Relaxed crystal structures

Co5Ni3 (Cmmm), relaxed in r2SCAN:
{"group": "Cmmm", "cell": {"a": 6.932, "b": 7.09, "c": 3.466}, "sites": [["Co", "2a", 0, 0, 0], ["Co", "4e", 0.25, 0.25, 0], ["Co", "4j", 0, 0.2476, 0.5], ["Ni", "2b", 0.5, 0, 0], ["Ni", "4h", 0.2541, 0, 0.5]]}

Co2NiPt3 (Cmmm), relaxed in r2SCAN:
{"group": "Cmmm", "cell": {"a": 3.834, "b": 11.311, "c": 3.688}, "sites": [["Ni", "2a", 0, 0, 0], ["Co", "4i", 0, 0.3295, 0], ["Pt", "2c", 0.5, 0, 0.5], ["Pt", "4j", 0, 0.1663, 0.5]]}

Co2NiAl3 (P-3m1), relaxed in r2SCAN:
{"group": "P-3m1", "cell": {"a": 4.032, "c": 4.935}, "sites": [["Ni", "1a", 0, 0, 0], ["Co", "2d", "1/3", "2/3", 0.3312], ["Al", "1b", 0, 0, 0.5], ["Al", "2d", "1/3", "2/3", 0.8291]]}

Co2NiIr (Cmcm), relaxed in r2SCAN:
{"group": "Cmcm", "cell": {"a": 5.117, "b": 8.899, "c": 4.122}, "sites": [["Ir", "4c", 0, 0.3345, 0.25], ["Ni", "4c", 0, 0.8342, 0.25], ["Co", "8g", 0.244, 0.0811, 0.25]]}

Co4Ni4IrCu3 (P-3m1), relaxed in r2SCAN:
{"group": "P-3m1", "cell": {"a": 5.019, "c": 12.317}, "sites": [["Ir", "2d", "1/3", "2/3", 0.0896], ["Cu", "6i", 0.8336, 0.1664, 0.0879], ["Ni", "2c", 0, 0, 0.2562], ["Ni", "6i", 0.4996, 0.5004, 0.2582], ["Co", "2d", "2/3", "1/3", 0.422], ["Co", "6i", 0.1656, 0.8344, 0.4189]]}

Co18Ni14IrCu7 (R3m), relaxed in r2SCAN:
{"group": "R3m", "cell": {"a": 4.979, "c": 60.684}, "sites": [["Cu", "3a", 0, 0, 0], ["Cu", "9b", 0.4995, 0.5005, 0], ["Ir", "3a", 0, 0, 0.7021], ["Cu", "9b", 0.4998, 0.5002, 0.7016], ["Ni", "3a", 0, 0, 0.403], ["Ni", "9b", 0.4995, 0.5005, 0.4032], ["Ni", "3a", 0, 0, 0.1024], ["Co", "9b", 0.5008, 0.4992, 0.1027], ["Ni", "3a", 0, 0, 0.4685], ["Co", "9b", 0.499, 0.501, 0.4685], ["Ni", "3a", 0, 0, 0.1681], ["Co", "9b", 0.5013, 0.4987, 0.1682], ["Ni", "3a", 0, 0, 0.5344], ["Co", "9b", 0.4985, 0.5015, 0.5343], ["Ni", "3a", 0, 0, 0.234], ["Co", "9b", 0.5015, 0.4985, 0.2339], ["Ni", "3a", 0, 0, 0.5999], ["Co", "9b", 0.4996, 0.5004, 0.5999], ["Ni", "3a", 0, 0, 0.2995], ["Ni", "9b", 0.5006, 0.4994, 0.2993]]}

Co18Ni14IrCu11 (R-3m), relaxed in r2SCAN:
{"group": "R-3m", "cell": {"a": 4.984, "c": 66.9}, "sites": [["Ir", "3a", 0, 0, 0], ["Cu", "9e", 0.5, 0, 0], ["Cu", "6c", 0, 0, 0.3651], ["Cu", "18h", 0.4993, 0.5007, 0.3652], ["Ni", "6c", 0, 0, 0.7291], ["Ni", "18h", 0.5005, 0.4995, 0.7293], ["Ni", "6c", 0, 0, 0.0923], ["Co", "18h", 0.4995, 0.5005, 0.0924], ["Ni", "6c", 0, 0, 0.7886], ["Co", "18h", 0.5015, 0.4985, 0.7886], ["Ni", "6c", 0, 0, 0.1517], ["Co", "18h", 0.4986, 0.5014, 0.1518]]}

Co12Ni12IrAu8 (P-3), relaxed in r2SCAN:
{"group": "P-3", "cell": {"a": 4.935, "c": 19.553}, "sites": [["Ir", "1a", 0, 0, 0], ["Au", "2d", "1/3", "2/3", -0.0004], ["Au", "6g", 0.3289, -0.0039, 0.1239], ["Ni", "2d", "1/3", "2/3", 0.2413], ["Ni", "6g", 0.8266, 0.1594, 0.2461], ["Ni", "2d", "2/3", "1/3", 0.3471], ["Co", "6g", 0.1694, 0.8352, 0.3465], ["Ni", "2d", "1/3", "2/3", 0.4485], ["Co", "6g", 0.8342, 0.1641, 0.4483]]}

Co18Ni14IrCu8Au2 (R-3m), relaxed in r2SCAN:
{"group": "R-3m", "cell": {"a": 4.947, "c": 68.324}, "sites": [["Ir", "3a", 0, 0, 0], ["Au", "6c", 0, 0, 0.3327], ["Cu", "6c", 0, 0, 0.3695], ["Cu", "18h", 0.5016, 0.4984, 0.3665], ["Ni", "6c", 0, 0, 0.7303], ["Ni", "18h", 0.4982, 0.5018, 0.7313], ["Ni", "6c", 0, 0, 0.0938], ["Co", "18h", 0.5, 0.5, 0.0935], ["Ni", "6c", 0, 0, 0.7892], ["Co", "18h", 0.5018, 0.4982, 0.7893], ["Ni", "6c", 0, 0, 0.152], ["Co", "18h", 0.4989, 0.5011, 0.1521]]}

Co18Ni14IrCu11 (R3m), relaxed in r2SCAN:
{"group": "R3m", "cell": {"a": 4.988, "c": 66.847}, "sites": [["Cu", "3a", 0, 0, 0], ["Cu", "9b", 0.4994, 0.5006, 0.0002], ["Ni", "3a", 0, 0, 0.3647], ["Cu", "9b", 0.5002, 0.4998, 0.3644], ["Ni", "3a", 0, 0, 0.7284], ["Ni", "9b", 0.5017, 0.4983, 0.7283], ["Ni", "3a", 0, 0, 0.0912], ["Co", "9b", 0.4997, 0.5003, 0.0915], ["Ni", "3a", 0, 0, 0.7881], ["Co", "9b", 0.504, 0.496, 0.7875], ["Ir", "3a", 0, 0, 0.1516], ["Co", "9b", 0.4984, 0.5016, 0.1518], ["Ni", "3a", 0, 0, 0.8486], ["Co", "9b", 0.5039, 0.4961, 0.849], ["Ni", "3a", 0, 0, 0.212], ["Co", "9b", 0.4992, 0.5008, 0.2122], ["Ni", "3a", 0, 0, 0.9085], ["Co", "9b", 0.5005, 0.4995, 0.9084], ["Ni", "3a", 0, 0, 0.2716], ["Ni", "9b", 0.4997, 0.5003, 0.2714], ["Cu", "3a", 0, 0, 0.6356], ["Cu", "9b", 0.4999, 0.5001, 0.6356]]}
